Relaxed point defects in Zr4GaN2 (Cmcm)

Each is one defect in a periodic cell, named by the atoms that it adds and removes. Nearby atoms may have rearranged, and its site needn't be the most stable one. Unless it was free, the lattice is the bulk crystal's, which may come from another functional.

O in place of one N atom (Ga10N19OZr40), relaxed in r2SCAN:
70
Lattice="-8.4716 -5.5824 0 16.9431 0 0 0 0 11.583" pbc="T T T"
Zr 8.472 -5.581 0.006
Zr 3.38 0 0.002
Zr 13.563 0 0.002
N -1.69 -1.48 0.715
N 1.69 -1.48 0.715
N 5.079 -1.471 0.713
O 8.472 -1.456 0.743
N 11.864 -1.471 0.713
Zr -3.386 -2.917 1.223
Zr 0 -2.925 1.222
Zr 3.386 -2.917 1.223
Zr 6.762 -2.937 1.215
Zr 10.181 -2.937 1.215
Ga -5.08 -4.351 2.891
Ga -1.692 -4.365 2.893
Ga 1.692 -4.365 2.893
Ga 5.08 -4.351 2.891
Ga 8.472 -4.345 2.887
Zr 1.692 -0.865 2.894
Zr 5.08 -0.875 2.894
Zr 8.472 -0.883 2.926
Zr 11.863 -0.875 2.894
Zr 15.251 -0.865 2.894
Zr -3.383 -2.918 4.566
Zr 0 -2.92 4.566
Zr 3.383 -2.918 4.566
Zr 6.773 -2.92 4.568
Zr 10.17 -2.92 4.568
N -1.691 -1.484 5.075
N 1.691 -1.484 5.075
N 5.08 -1.488 5.075
N 8.472 -1.489 5.077
N 11.863 -1.488 5.075
Zr 0 0 5.794
Zr 3.387 0 5.791
Zr 6.775 0 5.791
Zr 10.168 0 5.791
Zr 13.556 0 5.791
N -3.388 -4.098 6.505
N 0 -4.1 6.509
N 3.388 -4.098 6.505
N 6.778 -4.093 6.509
N 10.165 -4.093 6.509
Zr -1.692 -2.668 7.011
Zr 1.692 -2.668 7.011
Zr 5.079 -2.664 7.013
Zr 8.472 -2.662 7.02
Zr 11.864 -2.664 7.013
Zr -6.778 -4.704 8.691
Zr -3.387 -4.712 8.683
Zr 0 -4.719 8.696
Zr 3.387 -4.712 8.683
Zr 6.778 -4.704 8.691
Ga 0 -1.223 8.68
Ga 3.384 -1.226 8.682
Ga 6.773 -1.233 8.698
Ga 10.17 -1.233 8.698
Ga 13.559 -1.226 8.682
Zr -1.687 -2.655 10.359
Zr 1.687 -2.655 10.359
Zr 5.071 -2.664 10.364
Zr 8.472 -2.681 10.367
Zr 11.872 -2.664 10.364
N -3.388 -4.106 10.866
N 0 -4.118 10.879
N 3.388 -4.106 10.866
N 6.771 -4.11 10.867
N 10.172 -4.11 10.867
Zr -1.75 -5.553 11.564
Zr 1.75 -5.553 11.564

One N vacancy (Ga10N19Zr40), relaxed in r2SCAN:
69
Lattice="-8.4716 -5.5824 0 16.9431 0 0 0 0 11.583" pbc="T T T"
Zr -5.086 -5.578 0
Zr 5.086 -5.578 0
Zr 8.472 -5.567 0.002
N -1.686 -1.474 0.719
N 1.686 -1.474 0.719
N 5.043 -1.477 0.71
N 11.9 -1.477 0.71
Zr 6.677 -2.97 1.226
Zr 10.266 -2.97 1.226
Zr -3.364 -2.909 1.232
Zr 0 -2.926 1.22
Zr 3.364 -2.909 1.232
Ga -5.048 -4.368 2.902
Ga -1.67 -4.375 2.888
Ga 1.67 -4.375 2.888
Ga 5.048 -4.368 2.902
Ga 8.472 -4.294 2.859
Zr 5.105 -0.88 2.891
Zr 8.472 -0.936 2.907
Zr 11.838 -0.88 2.891
Zr 1.68 -0.846 2.907
Zr 15.263 -0.846 2.907
Zr -3.382 -2.914 4.568
Zr 0 -2.914 4.567
Zr 3.382 -2.914 4.568
Zr 6.767 -2.943 4.581
Zr 10.176 -2.943 4.581
N -1.692 -1.482 5.083
N 1.692 -1.482 5.083
N 5.077 -1.49 5.074
N 8.472 -1.512 5.078
N 11.867 -1.49 5.074
Zr 0 -0.005 5.821
Zr 3.391 -0.005 5.799
Zr 6.781 -0.011 5.774
Zr 10.162 -0.011 5.774
Zr 13.552 -0.005 5.799
N -3.383 -4.096 6.503
N 0 -4.103 6.508
N 3.383 -4.096 6.503
N 6.779 -4.093 6.522
N 10.164 -4.093 6.522
Zr -1.689 -2.674 7.014
Zr 1.689 -2.674 7.014
Zr 5.081 -2.661 7.017
Zr 8.472 -2.654 7.036
Zr 11.862 -2.661 7.017
Zr -6.78 -4.698 8.705
Zr -3.397 -4.704 8.68
Zr 0 -4.72 8.703
Zr 3.397 -4.704 8.68
Zr 6.78 -4.698 8.705
Ga 0 -1.217 8.673
Ga 3.381 -1.223 8.68
Ga 6.774 -1.217 8.699
Ga 10.169 -1.217 8.699
Ga 13.562 -1.223 8.68
Zr 8.472 -2.668 10.399
Zr -1.683 -2.649 10.357
Zr 1.683 -2.649 10.357
Zr 5.075 -2.643 10.363
Zr 11.868 -2.643 10.363
N -3.386 -4.087 10.865
N 0 -4.117 10.881
N 3.386 -4.087 10.865
N 6.762 -4.108 10.874
N 10.181 -4.108 10.874
Zr -1.785 -5.531 11.559
Zr 1.785 -5.531 11.559
